Relaxed structures from a DFT study of an O vacancy in amorphous In-Ga-Zn oxide (In:Ga:Zn = 1:4:1)

They can include metastable forms and reference structures, such as a clean host or a free molecule. Learned potentials proposed many of the starting structures, and made any amorphous part.

A periodic cell (Ga48In12O101Zn12, charge +2), relaxed in r2SCAN:
173
Lattice="12.821 0 0 0 12.821 0 0 0 12.821" pbc="T T T"
O 5.962 4.859 0.096
O 10.922 1.661 0.172
Ga 4.542 1.266 0.315
O 12.011 11.487 0.312
O 10.375 9.243 0.421
O 6.448 1.726 0.492
O 8.746 3.852 0.546
In 3.668 11.197 0.478
O 8.725 12.143 0.532
Ga 12.758 1.673 0.575
O 1.571 4.902 0.677
In 4.516 6.337 0.708
O 2.776 7.483 0.679
O 0.239 7.912 0.735
O 10.509 6.261 0.775
Ga 6.932 3.525 0.915
Zn 7.748 7.414 1.061
O 3.624 2.783 1.237
O 7.566 9.378 1.15
Ga 9.082 10.384 1.187
Ga 11.315 7.818 1.297
O 1.655 10.403 1.349
Ga 7.558 0.471 1.467
O 3.888 0.106 1.639
O 0.861 0.409 1.586
Ga 9.484 5.091 1.782
Ga 1.727 8.615 1.761
O 5.904 7.472 1.858
Ga 0.232 11.519 1.865
Zn 10.195 2.215 1.966
O 12.756 2.915 1.983
O 4.42 10.097 2.149
Ga 0.719 4.58 2.303
Ga 6.073 9.294 2.281
O 8.408 1.753 2.452
Zn 2.526 1.042 2.571
O 8.28 6.205 2.64
O 6.532 3.79 2.715
O 6.691 12.285 2.694
O 4.177 5.549 2.759
O 12.608 6.02 2.801
O 10.367 3.94 2.857
O 11.19 0.917 3.04
Zn 3.698 3.641 3.041
Zn 6.209 5.715 2.994
O 10.916 8.204 3.012
O 9.544 10.777 2.963
O 1.793 8.078 3.524
O 12.188 11.193 3.515
Ga 12.66 1.918 3.551
O 1.831 4.009 3.62
Zn 5.355 0.535 3.781
Ga 7.612 2.729 3.819
Ga 7.894 11.347 3.8
O 6.82 9.864 3.902
Ga 3.833 10.419 3.912
O 3.828 1.867 3.995
Ga 11.03 9.726 4.042
O 1.297 0.983 4.193
In 3.41 6.876 4.221
Ga 11.977 6.97 4.172
O 2.054 10.886 4.248
Ga 10.616 12.441 4.198
O 4.37 8.719 4.526
Ga 10.512 4.121 4.7
O 8.846 12.586 4.748
In 8.485 6.387 4.823
O 6.298 6.505 4.772
O 4.578 11.855 4.777
O 6.64 1.622 4.871
O 12.085 3.027 4.933
O 8.589 3.858 4.935
O 10.541 6.026 4.868
Ga 0.877 12.189 5.123
O 12.135 8.507 5.172
In 1.212 9.294 5.299
Zn 1.198 4.458 5.364
O 11.782 0.179 5.644
Ga 2.897 1.565 5.6
O 8.341 8.282 5.646
In 6.266 8.707 5.573
O 10.394 10.533 5.588
O 2.798 5.768 5.87
O 0.16 6.029 6.128
Zn 5.805 2.446 6.401
O 0.355 10.914 6.418
O 2.002 0.134 6.474
Ga 11.568 1.939 6.463
O 2.268 3.119 6.45
Ga 6.02 5.809 6.492
O 9.75 1.885 6.558
O 10.542 4.235 6.646
O 5.12 4.257 6.583
Ga 4.878 12.014 6.585
In 8.312 0.42 6.717
O 4.423 1.084 6.727
O 2.42 8.325 6.691
O 7.816 5.524 6.819
O 5.09 9.994 6.939
O 6.704 12.014 6.864
Ga 8.821 3.509 6.966
In 9.767 8.977 6.995
Ga 11.363 11.503 7.023
Ga 11.378 5.799 7.09
Ga 3.408 4.462 7.24
O 5.395 7.38 7.172
Ga 1.479 6.817 7.304
O 7.375 2.37 7.588
Ga 4.032 8.566 7.572
O 10.081 6.984 7.748
O 12.602 2.534 7.801
O 9.707 12.104 7.839
Ga 1.29 12.37 8.061
O 11.245 9.959 8.212
Zn 1.669 2.545 8.337
O 8.255 9.639 8.313
O 12.31 12.652 8.274
O 2.482 5.684 8.411
Ga 8.67 5.953 8.43
O 0.385 7.831 8.499
In 6.397 10.776 8.579
Zn 4.219 1.116 8.711
O 12.065 5.311 8.728
O 4.495 11.905 8.685
O 3.61 3.265 8.764
O 8.779 4.151 8.84
Ga 0.084 9.576 8.914
O 1.519 10.765 8.945
O 2.239 0.79 9.213
Ga 12.05 3.599 9.303
O 3.736 8.823 9.344
Ga 7.303 3.024 9.408
Ga 9.258 11.324 9.477
O 7.767 6.849 9.731
Ga 11.558 0.557 9.768
O 5.686 1.878 9.786
O 7.565 12.05 9.756
O 0.994 3.536 9.935
Zn 12.309 6.784 9.919
Ga 8.016 8.656 9.902
O 10.986 2.264 9.968
Ga 2.001 5.055 10.095
In 3.279 10.851 10.059
O 6.173 4.403 10.164
O 6.361 9.38 10.204
Ga 4.551 3.372 10.38
O 10.38 12.272 10.633
O 9.27 9.799 10.684
Ga 4.851 8.555 10.823
O 12.502 9.923 10.807
O 8.081 2.101 10.858
O 0.1 0.324 11.018
O 1.096 6.391 10.985
O 10.915 7.512 11.006
In 6.698 0.506 11.08
Ga 1.923 1.012 11.075
O 10.673 4.699 11.12
O 3.359 4.593 11.336
Ga 6.664 5.814 11.295
Ga 10.859 9.291 11.433
O 3.632 1.986 11.549
In 9.803 2.941 11.593
O 5.247 6.995 11.614
Ga 0.362 11.429 11.682
O 2.218 11.951 11.682
Ga 9.933 6.172 11.805
O 3.92 9.82 11.772
O 8.154 6.516 12.231
O 5.143 12.53 12.16
O 1.233 2.273 12.296
Zn 10.449 12.594 12.535
Ga 2.594 3.474 12.675
Ga 1.306 6.588 12.751

A periodic cell (Ga48In12O101Zn12, charge +2), relaxed in HSE06:
173
Lattice="12.821 0 0 0 12.821 0 0 0 12.821" pbc="T T T"
O 5.955 4.886 0.126
O 10.926 1.679 0.168
Ga 4.547 1.268 0.312
O 12.025 11.499 0.296
O 10.377 9.281 0.407
O 6.444 1.746 0.511
In 3.677 11.195 0.465
O 8.73 12.161 0.539
Ga 12.76 1.686 0.577
O 8.73 3.861 0.556
O 1.56 4.886 0.677
In 4.529 6.373 0.727
O 2.772 7.473 0.672
O 0.239 7.9 0.741
O 10.465 6.299 0.792
Ga 6.921 3.539 0.929
Zn 7.755 7.426 1.082
O 3.638 2.794 1.22
O 7.588 9.393 1.179
Ga 9.089 10.413 1.199
Ga 11.304 7.848 1.268
O 1.659 10.399 1.345
Ga 7.552 0.485 1.467
O 3.854 0.103 1.599
O 0.844 0.414 1.588
Ga 9.471 5.095 1.789
Ga 1.732 8.613 1.752
Ga 0.238 11.519 1.849
O 5.908 7.499 1.866
Zn 10.188 2.221 1.97
O 12.753 2.907 1.995
O 4.437 10.118 2.15
Ga 0.714 4.569 2.303
Ga 6.087 9.317 2.29
O 8.404 1.754 2.462
Zn 2.515 1.016 2.58
O 6.54 3.799 2.727
O 8.278 6.205 2.662
O 6.697 12.301 2.7
O 4.186 5.568 2.758
O 12.626 6.017 2.797
O 10.364 3.95 2.854
O 11.173 0.897 3.025
Zn 3.69 3.643 3.023
Zn 6.215 5.722 3.002
O 10.905 8.226 2.988
O 9.551 10.818 2.969
Ga 12.638 1.89 3.547
O 1.841 8.089 3.51
O 12.198 11.184 3.495
O 1.834 4.021 3.616
Zn 5.357 0.54 3.81
Ga 7.611 2.731 3.823
Ga 7.892 11.36 3.802
O 6.821 9.88 3.915
Ga 3.847 10.418 3.913
O 3.802 1.853 3.99
Ga 11.071 9.725 4.044
Ga 11.939 6.974 4.122
O 1.274 0.964 4.191
In 3.432 6.884 4.216
Ga 10.599 12.424 4.177
O 2.073 10.881 4.261
O 4.379 8.723 4.539
Ga 10.508 4.114 4.699
O 10.538 6.022 4.85
In 8.49 6.396 4.836
O 6.308 6.51 4.776
O 4.588 11.847 4.79
O 8.844 12.57 4.779
O 6.623 1.641 4.869
O 12.043 2.986 4.921
O 8.602 3.827 4.95
O 12.185 8.492 5.114
Ga 0.879 12.177 5.122
In 1.241 9.283 5.287
Zn 1.25 4.504 5.362
O 11.761 0.152 5.632
Ga 2.891 1.564 5.604
O 8.334 8.283 5.642
In 6.271 8.708 5.575
O 10.403 10.495 5.583
O 2.837 5.779 5.86
O 0.181 6.015 6.182
Ga 11.567 1.909 6.449
Zn 5.81 2.442 6.421
O 2.283 3.128 6.446
O 0.356 10.898 6.395
O 1.98 0.144 6.476
Ga 6.025 5.816 6.489
O 9.759 1.868 6.62
O 10.54 4.242 6.637
O 5.135 4.265 6.606
Ga 4.887 12.013 6.593
In 8.327 0.407 6.738
O 4.414 1.077 6.727
O 2.412 8.328 6.711
O 7.819 5.537 6.808
O 5.104 9.996 6.942
O 6.699 12.043 6.903
Ga 8.834 3.494 6.974
In 9.742 8.982 6.999
Ga 11.365 11.478 7.01
Ga 11.384 5.791 7.101
Ga 3.421 4.469 7.241
O 5.397 7.386 7.161
Ga 1.472 6.83 7.338
O 7.382 2.364 7.597
Ga 4.041 8.569 7.563
O 10.079 6.986 7.72
O 12.604 2.507 7.784
O 9.699 12.061 7.836
Ga 1.278 12.376 8.063
O 11.257 9.933 8.181
Zn 1.68 2.546 8.324
O 8.215 9.616 8.286
O 12.296 12.639 8.266
O 2.484 5.68 8.409
Ga 8.675 5.956 8.416
O 0.391 7.823 8.544
In 6.396 10.777 8.585
Zn 4.216 1.103 8.713
O 4.49 11.889 8.693
O 3.617 3.265 8.76
O 8.765 4.156 8.825
O 12.007 5.297 8.757
Ga 0.079 9.571 8.913
O 1.508 10.765 8.934
O 2.233 0.789 9.208
Ga 12.062 3.574 9.27
O 3.746 8.822 9.336
Ga 7.305 3.028 9.411
Ga 9.254 11.342 9.491
O 7.791 6.846 9.728
Ga 11.561 0.562 9.761
O 5.687 1.875 9.781
O 7.559 12.036 9.771
O 0.996 3.537 9.909
Ga 8.005 8.652 9.877
O 10.996 2.27 9.975
Zn 12.302 6.758 9.951
In 3.263 10.832 10.04
Ga 2.006 5.045 10.092
O 6.176 4.389 10.197
O 6.36 9.378 10.199
Ga 4.548 3.36 10.374
O 9.28 9.79 10.634
O 10.378 12.29 10.632
Ga 4.853 8.56 10.819
O 12.489 9.932 10.796
O 8.084 2.098 10.855
O 0.108 0.32 10.995
O 1.097 6.362 10.999
O 10.913 7.512 11.037
In 6.696 0.513 11.066
Ga 1.929 1.003 11.072
O 10.623 4.71 11.157
O 3.353 4.566 11.325
Ga 6.644 5.811 11.319
Ga 10.851 9.296 11.417
O 3.635 1.964 11.542
In 9.798 2.944 11.591
O 5.23 6.998 11.613
Ga 0.36 11.433 11.664
O 2.216 11.939 11.66
Ga 9.898 6.187 11.821
O 3.928 9.838 11.755
O 8.125 6.536 12.236
O 5.189 12.539 12.186
O 1.238 2.264 12.291
Zn 10.457 12.61 12.537
Ga 2.594 3.467 12.671
Ga 1.304 6.572 12.76

A periodic cell (Ga48In12O101Zn12, charge +2), relaxed in r2SCAN:
173
Lattice="12.821 0 0 0 12.821 0 0 0 12.821" pbc="T T T"
O 10.887 1.797 0.145
Ga 4.478 1.209 0.287
O 5.785 4.846 0.326
O 11.822 11.487 0.271
O 0.206 7.869 0.364
O 10.352 9.012 0.492
In 3.612 11.173 0.496
Ga 12.707 1.73 0.567
O 6.24 1.877 0.565
O 8.666 3.811 0.569
O 10.417 6.271 0.63
O 1.507 4.963 0.758
O 2.691 7.534 0.847
In 4.43 6.446 0.877
Ga 6.874 3.55 1.056
Zn 7.599 7.428 1.131
O 3.443 2.718 1.321
O 7.606 9.366 1.297
O 1.642 10.44 1.253
Ga 7.405 0.58 1.4
Ga 11.467 7.706 1.409
O 0.711 0.358 1.478
O 3.804 0.106 1.649
Ga 9.496 5.099 1.67
Ga 1.332 8.664 1.774
Ga 9.317 9.734 1.823
Ga 0.096 11.38 1.828
Zn 10.026 2.235 1.921
O 5.84 7.519 2.049
O 0.108 2.966 2.057
O 4.447 10.162 2.173
Ga 0.465 4.777 2.288
Zn 2.384 1.121 2.432
O 12.37 9.203 2.394
Ga 6.075 9.37 2.363
O 8.245 1.838 2.464
O 12.251 6.325 2.502
O 8.264 6.152 2.594
O 9.409 11.312 2.731
O 6.577 12.386 2.652
O 10.367 3.983 2.824
O 4.187 5.485 2.809
Zn 4.246 3.532 2.942
O 6.366 3.782 2.876
O 11.021 0.972 3.008
O 10.01 8.502 3.118
Zn 6.259 5.777 3.162
Ga 12.523 1.856 3.504
O 1.633 7.897 3.605
O 12.252 11.416 3.605
Zn 5.193 0.523 3.702
Ga 7.805 11.554 3.772
Ga 7.519 2.666 3.93
Ga 3.833 10.396 3.921
O 3.764 1.935 3.981
O 1.068 5.1 4.038
Ga 11.404 9.532 4.005
O 6.838 9.981 3.956
O 1.239 1.027 4.079
Ga 10.542 12.343 4.09
In 3.304 6.823 4.154
O 2.045 10.807 4.223
Ga 12.735 6.667 4.28
In 8.951 7.076 4.354
O 4.364 8.672 4.511
Ga 10.431 4.15 4.681
O 10.796 6.056 4.84
O 4.501 11.871 4.799
O 6.461 1.575 4.88
O 11.994 2.963 4.913
O 6.689 6.481 4.9
O 8.827 12.621 4.852
Ga 0.812 12.193 4.959
O 8.598 3.652 5.059
O 12.288 8.286 5.137
In 1.285 9.294 5.395
O 10.576 10.442 5.453
O 11.743 0.153 5.579
Ga 2.956 1.566 5.612
In 6.29 8.735 5.599
Zn 0.758 4.058 5.73
O 8.352 8.455 5.698
O 3.806 5.676 5.776
Ga 5.633 5.862 6.263
O 1.907 0.227 6.37
O 2.415 3.195 6.426
O 0.274 5.981 6.399
O 0.429 10.973 6.416
Ga 11.618 1.787 6.479
Zn 5.835 2.387 6.495
O 10.532 4.27 6.612
Ga 4.89 11.983 6.59
O 2.456 8.172 6.702
In 8.337 0.34 6.845
O 4.396 1.057 6.816
O 9.879 1.781 6.928
Ga 11.258 5.947 6.856
O 5.042 9.983 6.932
Ga 11.404 11.505 6.933
O 6.695 11.95 6.884
Ga 8.9 3.36 6.974
In 9.784 9.07 7.03
O 5.46 4.22 7.073
O 5.545 7.431 7.223
Ga 3.582 4.451 7.287
O 12.765 2.829 7.468
O 7.426 2.198 7.613
Ga 1.404 6.923 7.583
O 9.996 7.027 7.602
Ga 4.087 8.502 7.595
O 9.74 11.946 7.78
Ga 1.263 12.377 7.959
O 12.298 0.087 8.146
O 11.338 10.002 8.162
Zn 1.752 2.524 8.323
O 2.571 5.733 8.334
O 8.294 9.686 8.364
O 8.418 4.372 8.46
In 6.393 10.727 8.619
O 0.359 7.873 8.717
O 4.479 11.818 8.716
Zn 4.273 0.96 8.827
O 11.527 5.395 8.802
O 3.503 3.44 8.939
O 1.485 10.815 8.926
Ga 12.082 3.661 9.031
Ga 9.522 5.742 9.045
Ga 0.054 9.635 9.048
O 2.237 0.8 9.174
Ga 7.213 3.081 9.334
O 3.726 8.782 9.356
Ga 9.28 11.338 9.493
Ga 11.551 0.65 9.747
O 7.573 12.06 9.7
O 5.66 1.864 9.815
O 0.934 3.643 9.768
O 11.052 2.414 9.88
Ga 8.161 8.679 9.922
Ga 2.203 4.941 10.017
O 8.457 6.917 10.005
Zn 12.364 6.708 10.084
In 3.225 10.815 10.079
O 6.413 9.22 10.164
O 6.122 4.37 10.318
Ga 4.546 3.275 10.498
O 10.336 12.425 10.581
O 8.095 2.187 10.702
O 9.374 9.873 10.73
O 9.937 4.895 10.819
Ga 4.862 8.527 10.84
O 1.236 6.263 10.905
O 12.502 9.995 10.873
O 0.084 0.364 10.982
O 10.954 7.548 11.02
Ga 1.893 1.021 11.07
In 6.903 0.474 11.2
In 9.758 2.984 11.54
O 3.362 4.525 11.45
O 3.561 1.918 11.568
Ga 6.445 5.671 11.563
Ga 10.911 9.299 11.581
Ga 9.62 6.451 11.734
O 5.105 6.968 11.711
O 2.185 11.971 11.671
O 3.954 9.828 11.765
Ga 0.312 11.51 11.755
O 1.145 2.357 12.238
O 5.193 12.534 12.184
O 7.885 6.455 12.402
Zn 10.244 12.598 12.543
Ga 1.404 6.609 12.665
O 8.359 0.028 12.799
Ga 2.485 3.513 12.78

A periodic cell (Ga48In12O101Zn12, charge +2), relaxed in HSE06:
173
Lattice="12.821 0 0 0 12.821 0 0 0 12.821" pbc="T T T"
O 10.886 1.817 0.143
Ga 4.483 1.192 0.263
O 11.839 11.507 0.269
O 5.779 4.869 0.35
O 0.215 7.859 0.365
O 10.371 9.037 0.492
In 3.591 11.149 0.496
Ga 12.704 1.741 0.565
O 6.222 1.892 0.596
O 8.648 3.833 0.57
O 10.374 6.299 0.638
O 1.498 4.955 0.758
O 2.687 7.524 0.846
In 4.433 6.47 0.892
Ga 6.865 3.56 1.065
Zn 7.602 7.424 1.124
O 3.434 2.718 1.322
O 7.617 9.364 1.305
O 1.64 10.433 1.275
Ga 7.393 0.6 1.407
Ga 11.47 7.707 1.392
O 0.692 0.379 1.499
O 3.759 0.091 1.579
Ga 9.485 5.104 1.675
Ga 1.323 8.655 1.778
Ga 9.326 9.733 1.823
Ga 0.105 11.401 1.822
Zn 10.028 2.237 1.934
O 5.843 7.532 2.043
O 0.088 2.967 2.057
O 4.461 10.176 2.178
Ga 0.451 4.772 2.282
Zn 2.397 1.121 2.429
O 12.369 9.172 2.399
Ga 6.084 9.377 2.362
O 8.24 1.858 2.466
O 12.24 6.318 2.485
O 8.264 6.162 2.604
O 9.414 11.306 2.733
O 6.588 12.409 2.674
O 10.356 3.99 2.824
O 4.185 5.503 2.815
Zn 4.246 3.534 2.93
O 6.365 3.794 2.883
O 11.018 0.966 3.016
O 10.005 8.514 3.124
Zn 6.259 5.788 3.167
Ga 12.529 1.84 3.496
O 1.647 7.885 3.603
O 12.253 11.403 3.596
Zn 5.235 0.536 3.775
Ga 7.815 11.545 3.763
Ga 7.525 2.69 3.933
Ga 3.845 10.401 3.926
O 3.771 1.923 3.988
O 1.032 5.096 4.032
Ga 11.41 9.526 4.002
O 6.841 9.979 3.958
O 1.24 1.015 4.081
Ga 10.546 12.335 4.089
In 3.323 6.842 4.156
O 2.06 10.798 4.244
Ga 12.735 6.67 4.254
In 8.967 7.087 4.345
O 4.372 8.679 4.516
Ga 10.434 4.152 4.679
O 10.793 6.057 4.834
O 4.514 11.863 4.819
O 6.488 1.605 4.904
O 11.99 2.951 4.903
O 6.666 6.487 4.907
O 8.834 12.591 4.861
Ga 0.818 12.185 4.964
O 8.605 3.665 5.062
O 12.309 8.28 5.12
In 1.287 9.29 5.395
O 10.585 10.422 5.458
O 11.744 0.142 5.578
Ga 2.957 1.561 5.617
In 6.297 8.722 5.596
Zn 0.751 4.06 5.727
O 8.351 8.435 5.697
O 3.785 5.697 5.781
Ga 5.612 5.868 6.263
O 1.904 0.224 6.373
O 2.41 3.193 6.421
O 0.276 5.981 6.414
O 0.43 10.965 6.407
Ga 11.613 1.786 6.457
Zn 5.84 2.383 6.529
O 10.539 4.271 6.606
Ga 4.899 11.977 6.607
O 2.451 8.194 6.719
In 8.351 0.339 6.838
O 4.394 1.05 6.819
Ga 11.264 5.946 6.847
O 9.876 1.783 6.903
O 5.072 9.983 6.936
Ga 11.405 11.495 6.929
O 6.695 11.985 6.927
Ga 8.904 3.362 6.973
In 9.777 9.063 7.027
O 5.435 4.226 7.056
O 5.536 7.436 7.217
Ga 3.567 4.454 7.284
O 12.752 2.81 7.467
O 7.443 2.201 7.625
Ga 1.407 6.928 7.585
O 10.013 7.029 7.59
Ga 4.093 8.517 7.592
O 9.744 11.95 7.785
Ga 1.259 12.378 7.961
O 11.338 9.989 8.144
O 12.296 0.067 8.151
Zn 1.746 2.523 8.323
O 2.563 5.73 8.335
O 8.292 9.685 8.35
O 8.426 4.369 8.463
In 6.402 10.731 8.628
O 0.369 7.874 8.728
O 4.476 11.799 8.721
Zn 4.276 0.941 8.835
O 11.514 5.385 8.803
O 3.493 3.447 8.936
O 1.48 10.811 8.921
Ga 12.074 3.652 9.021
Ga 9.532 5.738 9.035
Ga 0.048 9.633 9.04
O 2.234 0.796 9.173
Ga 7.218 3.08 9.344
O 3.737 8.789 9.354
Ga 9.288 11.34 9.493
Ga 11.55 0.651 9.741
O 7.58 12.036 9.726
O 5.662 1.869 9.806
O 0.923 3.645 9.753
O 11.048 2.411 9.878
Ga 8.164 8.68 9.905
Ga 2.198 4.931 10.014
O 8.499 6.931 9.989
Zn 12.365 6.701 10.084
O 6.416 9.209 10.149
In 3.213 10.803 10.069
O 6.119 4.362 10.335
Ga 4.539 3.265 10.486
O 10.341 12.426 10.581
O 8.094 2.188 10.714
O 9.384 9.863 10.707
O 9.932 4.889 10.826
Ga 4.867 8.533 10.838
O 1.235 6.245 10.912
O 12.487 9.998 10.861
O 0.085 0.366 10.969
O 10.963 7.533 11.043
Ga 1.895 1.009 11.069
In 6.926 0.467 11.202
O 3.353 4.499 11.443
In 9.756 2.987 11.538
O 3.563 1.899 11.558
Ga 6.413 5.669 11.576
Ga 10.907 9.285 11.57
Ga 9.605 6.446 11.725
O 5.083 6.973 11.714
Ga 0.296 11.513 11.732
O 2.17 11.952 11.655
O 3.966 9.846 11.752
O 1.152 2.344 12.238
O 5.237 12.544 12.175
O 7.86 6.486 12.365
Zn 10.245 12.612 12.54
Ga 1.406 6.599 12.666
O 8.359 0.046 12.817
Ga 2.481 3.508 12.783

A periodic cell (Ga48In12O101Zn12), relaxed in r2SCAN:
173
Lattice="12.821 0 0 0 12.821 0 0 0 12.821" pbc="T T T"
O 8.31 12.679 0.03
O 10.85 1.717 0.096
O 5.976 4.942 0.183
O 11.826 11.423 0.249
Ga 4.458 1.228 0.298
O 0.251 7.771 0.491
O 10.426 8.906 0.509
In 3.604 11.175 0.465
Ga 12.646 1.655 0.561
O 6.242 1.861 0.575
O 1.475 4.887 0.617
O 8.692 3.771 0.685
O 10.626 6.139 0.827
In 4.523 6.385 0.771
O 2.776 7.467 0.812
Zn 7.677 7.387 0.907
Ga 6.867 3.569 1.016
O 7.66 9.347 1.176
O 3.407 2.736 1.28
O 1.644 10.398 1.252
Ga 7.394 0.548 1.42
O 0.706 0.311 1.474
Ga 11.525 7.668 1.537
O 3.762 0.098 1.631
Zn 9.996 2.25 1.841
Ga 9.49 5.057 1.791
Ga 1.399 8.634 1.82
Ga 9.347 9.722 1.76
Ga 0.099 11.359 1.801
O 5.916 7.515 1.872
O 12.795 2.945 1.968
O 4.498 10.162 2.129
Ga 0.604 4.681 2.245
Ga 6.128 9.336 2.255
Zn 2.339 1.049 2.454
O 8.312 1.667 2.526
O 8.255 6.23 2.486
O 12.384 9.147 2.467
O 9.431 11.295 2.698
O 6.54 12.35 2.667
O 6.547 3.801 2.833
O 4.245 5.519 2.822
O 12.494 6.212 2.783
O 10.352 3.929 2.904
O 11.025 1.032 3.009
Zn 3.553 3.662 3.047
Zn 6.268 5.715 3.059
O 9.99 8.528 3.136
Ga 12.488 1.971 3.522
O 1.744 4.354 3.628
O 1.819 8.043 3.571
O 12.196 11.423 3.586
Zn 5.221 0.566 3.744
Ga 7.821 11.525 3.727
Ga 7.557 2.631 3.896
O 6.962 9.873 3.859
Ga 3.829 10.434 3.851
O 3.725 1.882 3.976
Ga 11.348 9.618 4.015
O 1.169 1.056 4.086
Ga 10.524 12.428 4.061
In 3.384 6.848 4.188
O 2.055 10.916 4.163
In 8.75 7.177 4.295
Ga 12.227 6.697 4.518
O 4.364 8.734 4.5
Ga 10.36 4.172 4.747
O 6.584 6.648 4.71
O 10.483 6.09 4.778
O 4.589 11.825 4.796
O 8.814 12.592 4.838
O 6.503 1.567 4.912
O 12.038 3.087 4.955
Ga 0.758 12.232 4.958
O 8.634 3.518 5.077
O 12.237 8.393 5.173
In 1.303 9.332 5.274
Zn 1.055 4.211 5.424
In 6.234 8.764 5.544
O 10.494 10.443 5.485
O 11.677 0.215 5.596
Ga 2.934 1.529 5.609
O 2.708 5.832 5.888
O 8.267 8.373 5.864
O 0.077 5.934 6.192
Ga 6.214 5.823 6.345
O 0.365 10.96 6.336
O 1.908 0.176 6.37
O 2.386 3.143 6.411
O 5.147 4.332 6.355
Ga 11.556 1.9 6.472
Zn 5.788 2.473 6.453
Ga 4.913 12.002 6.594
O 10.514 4.294 6.673
O 2.429 8.394 6.743
In 8.341 0.427 6.808
O 4.406 1.055 6.79
Ga 11.36 11.512 6.928
O 6.71 12.034 6.94
O 9.819 1.872 7.005
O 7.83 5.331 6.96
O 5.365 7.312 7.038
O 5.134 9.978 6.966
Ga 8.807 3.527 7.076
In 9.772 9.056 7.055
Ga 3.506 4.534 7.163
Ga 11.305 5.804 7.28
Ga 1.559 6.81 7.254
O 12.792 2.607 7.597
Ga 4.088 8.528 7.566
O 7.335 2.387 7.668
O 10.039 7.027 7.845
O 9.687 11.937 7.773
Ga 1.241 12.354 7.967
O 11.315 9.969 8.165
O 12.267 12.75 8.186
Zn 1.884 2.491 8.277
O 2.576 5.704 8.38
O 0.375 7.758 8.449
O 8.284 9.653 8.436
Ga 8.614 5.953 8.499
In 6.41 10.786 8.648
O 3.757 3.314 8.722
O 4.479 11.838 8.697
Zn 4.33 1.009 8.813
O 11.93 5.245 8.915
Ga 0.084 9.514 8.927
O 1.475 10.75 8.885
O 8.844 4.167 9.015
Ga 12.265 3.49 9.13
O 2.253 0.738 9.168
O 3.78 8.792 9.334
Ga 7.324 2.99 9.496
Ga 9.276 11.232 9.48
Ga 11.509 0.561 9.748
O 7.618 6.875 9.71
O 1.157 3.512 9.829
O 7.618 12.056 9.753
O 5.724 1.802 9.935
O 11.136 2.344 9.969
Ga 2.172 5.02 10.044
Zn 12.449 6.77 9.979
Ga 8.033 8.635 10.008
In 3.214 10.815 10.046
O 6.181 4.362 10.237
O 6.39 9.414 10.3
Ga 4.586 3.296 10.419
O 10.358 12.263 10.583
O 9.377 9.693 10.738
Ga 4.868 8.563 10.841
O 12.495 9.797 10.82
O 0.072 0.242 10.932
O 8.201 2.145 10.883
O 1.289 6.378 10.899
Ga 1.856 0.954 11.046
O 10.932 7.289 11.002
In 6.929 0.433 11.278
Ga 6.67 5.809 11.306
O 3.4 4.523 11.376
In 9.855 3.262 11.452
O 3.528 1.936 11.55
O 5.257 7.004 11.64
Ga 10.899 9.063 11.557
O 2.151 11.903 11.644
Ga 0.256 11.379 11.682
O 3.873 9.794 11.754
Ga 10.025 5.895 11.852
O 1.1 2.252 12.223
O 8.22 6.462 12.171
O 5.145 12.526 12.195
Zn 10.214 12.614 12.514
Ga 2.478 3.419 12.654
Ga 1.459 6.585 12.676
